Relaxed structures from a DFT study of GaAs (F-43m); under a constant hydrostatic pressure of 8 GPa, in tension along [111]

They can include metastable forms, forms that only their symmetry keeps from distorting, and reference structures, such as a clean host or a free molecule. Many lattices were held, and may come from another functional.

The crystal (GaAs), relaxed in r2SCAN with its tensile strain held at 1% and its other strains free, under a hydrostatic pressure of 8 GPa:
{"group": "R3m", "cell": {"a": 3.881, "c": 9.625}, "sites": [["As", "3a", 0, 0, 0.2493], ["Ga", "3a", 0, 0, 0.0007]]}

The crystal (GaAs), relaxed in r2SCAN with its tensile strain held at 2.5% and its other strains free, under a hydrostatic pressure of 8 GPa:
{"group": "R3m", "cell": {"a": 3.868, "c": 9.768}, "sites": [["As", "3a", 0, 0, 0.2484], ["Ga", "3a", 0, 0, 0.0016]]}

The crystal (GaAs), relaxed in r2SCAN with its tensile strain held at 5% and its other strains free, under a hydrostatic pressure of 8 GPa:
{"group": "R3m", "cell": {"a": 3.848, "c": 10.007}, "sites": [["As", "3a", 0, 0, 0.2471], ["Ga", "3a", 0, 0, 0.0029]]}

The crystal (GaAs), relaxed in r2SCAN with its tensile strain held at 7.5% and its other strains free, under a hydrostatic pressure of 8 GPa:
{"group": "R3m", "cell": {"a": 3.831, "c": 10.245}, "sites": [["As", "3a", 0, 0, 0.2462], ["Ga", "3a", 0, 0, 0.0038]]}

The crystal (GaAs), relaxed in r2SCAN with its tensile strain held at 10% and its other strains free, under a hydrostatic pressure of 8 GPa:
{"group": "R3m", "cell": {"a": 3.816, "c": 10.483}, "sites": [["As", "3a", 0, 0, 0.7545], ["Ga", "3a", 0, 0, 0.9955]]}

The crystal (GaAs), relaxed in r2SCAN with its tensile strain held at 12.5% and its other strains free, under a hydrostatic pressure of 8 GPa:
{"group": "R3m", "cell": {"a": 3.805, "c": 10.721}, "sites": [["As", "3a", 0, 0, 0.2454], ["Ga", "3a", 0, 0, 0.0046]]}

The crystal (GaAs), relaxed in r2SCAN with its tensile strain held at 15% and its other strains free, under a hydrostatic pressure of 8 GPa:
{"group": "R3m", "cell": {"a": 3.793, "c": 10.96}, "sites": [["As", "3a", 0, 0, 0.7549], ["Ga", "3a", 0, 0, 0.9951]]}

The crystal (GaAs), relaxed in r2SCAN with its tensile strain held at 17.5% and its other strains free, under a hydrostatic pressure of 8 GPa:
{"group": "R3m", "cell": {"a": 3.786, "c": 11.198}, "sites": [["As", "3a", 0, 0, 0.7543], ["Ga", "3a", 0, 0, 0.9957]]}

The crystal (GaAs), relaxed in r2SCAN with its tensile strain held at 22.5% and its other strains free, under a hydrostatic pressure of 8 GPa:
{"group": "R3m", "cell": {"a": 3.775, "c": 11.674}, "sites": [["As", "3a", 0, 0, 0.7522], ["Ga", "3a", 0, 0, 0.9978]]}

The crystal (GaAs), relaxed in r2SCAN with its tensile strain held at 25% and its other strains free, under a hydrostatic pressure of 8 GPa:
{"group": "R3m", "cell": {"a": 3.781, "c": 11.913}, "sites": [["As", "3a", 0, 0, 0.2501], ["Ga", "3a", 0, 0, 0.9999]]}

The crystal (GaAs), relaxed in r2SCAN with its tensile strain held at 20% and its other strains free, under a hydrostatic pressure of 8 GPa:
{"group": "R3m", "cell": {"a": 3.781, "c": 11.436}, "sites": [["As", "3a", 0, 0, 0.2468], ["Ga", "3a", 0, 0, 0.0032]]}

The crystal (GaAs), relaxed in r2SCAN with its tensile strain held at 23.75% and its other strains free, under a hydrostatic pressure of 8 GPa:
{"group": "R3m", "cell": {"a": 3.776, "c": 11.793}, "sites": [["As", "3a", 0, 0, 0.2487], ["Ga", "3a", 0, 0, 0.0013]]}

The crystal (GaAs), relaxed in r2SCAN with its tensile strain held at 21.39% and its other strains free, under a hydrostatic pressure of 8 GPa:
{"group": "R3m", "cell": {"a": 3.778, "c": 11.569}, "sites": [["As", "3a", 0, 0, 0.2473], ["Ga", "3a", 0, 0, 0.0027]]}

The crystal (GaAs), relaxed in PBEsol with its tensile strain held at 1% and its other strains free, under a hydrostatic pressure of 8 GPa:
{"group": "R3m", "cell": {"a": 3.871, "c": 9.601}, "sites": [["As", "3a", 0, 0, 0.2493], ["Ga", "3a", 0, 0, 0.0007]]}

The crystal (GaAs), relaxed in PBEsol with its tensile strain held at 2.5% and its other strains free, under a hydrostatic pressure of 8 GPa:
{"group": "R3m", "cell": {"a": 3.857, "c": 9.743}, "sites": [["As", "3a", 0, 0, 0.7517], ["Ga", "3a", 0, 0, 0.9983]]}

The crystal (GaAs), relaxed in PBEsol with its tensile strain held at 5% and its other strains free, under a hydrostatic pressure of 8 GPa:
{"group": "R3m", "cell": {"a": 3.837, "c": 9.981}, "sites": [["As", "3a", 0, 0, 0.247], ["Ga", "3a", 0, 0, 0.003]]}

The crystal (GaAs), relaxed in PBEsol with its tensile strain held at 7.5% and its other strains free, under a hydrostatic pressure of 8 GPa:
{"group": "R3m", "cell": {"a": 3.817, "c": 10.219}, "sites": [["As", "3a", 0, 0, 0.7542], ["Ga", "3a", 0, 0, 0.9958]]}

The crystal (GaAs), relaxed in PBEsol with its tensile strain held at 10% and its other strains free, under a hydrostatic pressure of 8 GPa:
{"group": "R3m", "cell": {"a": 3.801, "c": 10.456}, "sites": [["As", "3a", 0, 0, 0.7549], ["Ga", "3a", 0, 0, 0.9951]]}

The crystal (GaAs), relaxed in PBEsol with its tensile strain held at 12.5% and its other strains free, under a hydrostatic pressure of 8 GPa:
{"group": "R3m", "cell": {"a": 3.786, "c": 10.694}, "sites": [["As", "3a", 0, 0, 0.2446], ["Ga", "3a", 0, 0, 0.0054]]}

The crystal (GaAs), relaxed in PBEsol with its tensile strain held at 15% and its other strains free, under a hydrostatic pressure of 8 GPa:
{"group": "R3m", "cell": {"a": 3.774, "c": 10.932}, "sites": [["As", "3a", 0, 0, 0.2444], ["Ga", "3a", 0, 0, 0.0056]]}

The crystal (GaAs), relaxed in PBEsol with its tensile strain held at 17.5% and its other strains free, under a hydrostatic pressure of 8 GPa:
{"group": "R3m", "cell": {"a": 3.759, "c": 11.169}, "sites": [["As", "3a", 0, 0, 0.2443], ["Ga", "3a", 0, 0, 0.0057]]}

The crystal (GaAs), relaxed in PBEsol with its tensile strain held at 20% and its other strains free, under a hydrostatic pressure of 8 GPa:
{"group": "R3m", "cell": {"a": 3.744, "c": 11.407}, "sites": [["As", "3a", 0, 0, 0.7556], ["Ga", "3a", 0, 0, 0.9944]]}

The crystal (GaAs), relaxed in PBEsol with its tensile strain held at 25% and its other strains free, under a hydrostatic pressure of 8 GPa:
{"group": "R3m", "cell": {"a": 3.704, "c": 11.882}, "sites": [["As", "3a", 0, 0, 0.7558], ["Ga", "3a", 0, 0, 0.9942]]}

The crystal (GaAs), relaxed in PBEsol with its tensile strain held at 27.5% and its other strains free, under a hydrostatic pressure of 8 GPa:
{"group": "R3m", "cell": {"a": 3.676, "c": 12.12}, "sites": [["As", "3a", 0, 0, 0.7564], ["Ga", "3a", 0, 0, 0.9936]]}

The crystal (GaAs), relaxed in PBEsol with its tensile strain held at 22.5% and its other strains free, under a hydrostatic pressure of 8 GPa:
{"group": "R3m", "cell": {"a": 3.723, "c": 11.645}, "sites": [["As", "3a", 0, 0, 0.2442], ["Ga", "3a", 0, 0, 0.0058]]}

The crystal (GaAs), relaxed in RPBE with its tensile strain held at 1% and its other strains free, under a hydrostatic pressure of 8 GPa:
{"group": "R3m", "cell": {"a": 3.947, "c": 9.787}, "sites": [["As", "3a", 0, 0, 0.7506], ["Ga", "3a", 0, 0, 0.9994]]}

The crystal (GaAs), relaxed in RPBE with its tensile strain held at 2.5% and its other strains free, under a hydrostatic pressure of 8 GPa:
{"group": "R3m", "cell": {"a": 3.933, "c": 9.932}, "sites": [["As", "3a", 0, 0, 0.7515], ["Ga", "3a", 0, 0, 0.9985]]}

The crystal (GaAs), relaxed in RPBE with its tensile strain held at 5% and its other strains free, under a hydrostatic pressure of 8 GPa:
{"group": "R3m", "cell": {"a": 3.913, "c": 10.174}, "sites": [["As", "3a", 0, 0, 0.7528], ["Ga", "3a", 0, 0, 0.9972]]}

The crystal (GaAs), relaxed in RPBE with its tensile strain held at 7.5% and its other strains free, under a hydrostatic pressure of 8 GPa:
{"group": "R3m", "cell": {"a": 3.895, "c": 10.416}, "sites": [["As", "3a", 0, 0, 0.2463], ["Ga", "3a", 0, 0, 0.0037]]}

The crystal (GaAs), relaxed in RPBE with its tensile strain held at 10% and its other strains free, under a hydrostatic pressure of 8 GPa:
{"group": "R3m", "cell": {"a": 3.881, "c": 10.659}, "sites": [["As", "3a", 0, 0, 0.2457], ["Ga", "3a", 0, 0, 0.0043]]}

The crystal (GaAs), relaxed in RPBE with its tensile strain held at 12.5% and its other strains free, under a hydrostatic pressure of 8 GPa:
{"group": "R3m", "cell": {"a": 3.869, "c": 10.901}, "sites": [["As", "3a", 0, 0, 0.2455], ["Ga", "3a", 0, 0, 0.0045]]}

The crystal (GaAs), relaxed in RPBE with its tensile strain held at 15% and its other strains free, under a hydrostatic pressure of 8 GPa:
{"group": "R3m", "cell": {"a": 3.856, "c": 11.143}, "sites": [["As", "3a", 0, 0, 0.7548], ["Ga", "3a", 0, 0, 0.9952]]}

The crystal (GaAs), relaxed in RPBE with its tensile strain held at 17.5% and its other strains free, under a hydrostatic pressure of 8 GPa:
{"group": "R3m", "cell": {"a": 3.847, "c": 11.385}, "sites": [["As", "3a", 0, 0, 0.7543], ["Ga", "3a", 0, 0, 0.9957]]}

The crystal (GaAs), relaxed in RPBE with its tensile strain held at 25% and its other strains free, under a hydrostatic pressure of 8 GPa:
{"group": "R3m", "cell": {"a": 3.846, "c": 12.112}, "sites": [["As", "3a", 0, 0, 0.7495], ["Ga", "3a", 0, 0, 0.0005]]}

The crystal (GaAs), relaxed in RPBE with its tensile strain held at 23.75% and its other strains free, under a hydrostatic pressure of 8 GPa:
{"group": "R3m", "cell": {"a": 3.832, "c": 11.991}, "sites": [["As", "3a", 0, 0, 0.2482], ["Ga", "3a", 0, 0, 0.0018]]}

The crystal (GaAs), relaxed in RPBE with its tensile strain held at 21.27% and its other strains free, under a hydrostatic pressure of 8 GPa:
{"group": "R3m", "cell": {"a": 3.837, "c": 11.751}, "sites": [["As", "3a", 0, 0, 0.2471], ["Ga", "3a", 0, 0, 0.0029]]}

The crystal (GaAs), relaxed in RPBE with its tensile strain held at 22.5% and its other strains free, under a hydrostatic pressure of 8 GPa:
{"group": "R3m", "cell": {"a": 3.836, "c": 11.87}, "sites": [["As", "3a", 0, 0, 0.7523], ["Ga", "3a", 0, 0, 0.9977]]}

The crystal (GaAs), relaxed in RPBE with its tensile strain held at 20% and its other strains free, under a hydrostatic pressure of 8 GPa:
{"group": "R3m", "cell": {"a": 3.84, "c": 11.628}, "sites": [["As", "3a", 0, 0, 0.7535], ["Ga", "3a", 0, 0, 0.9965]]}
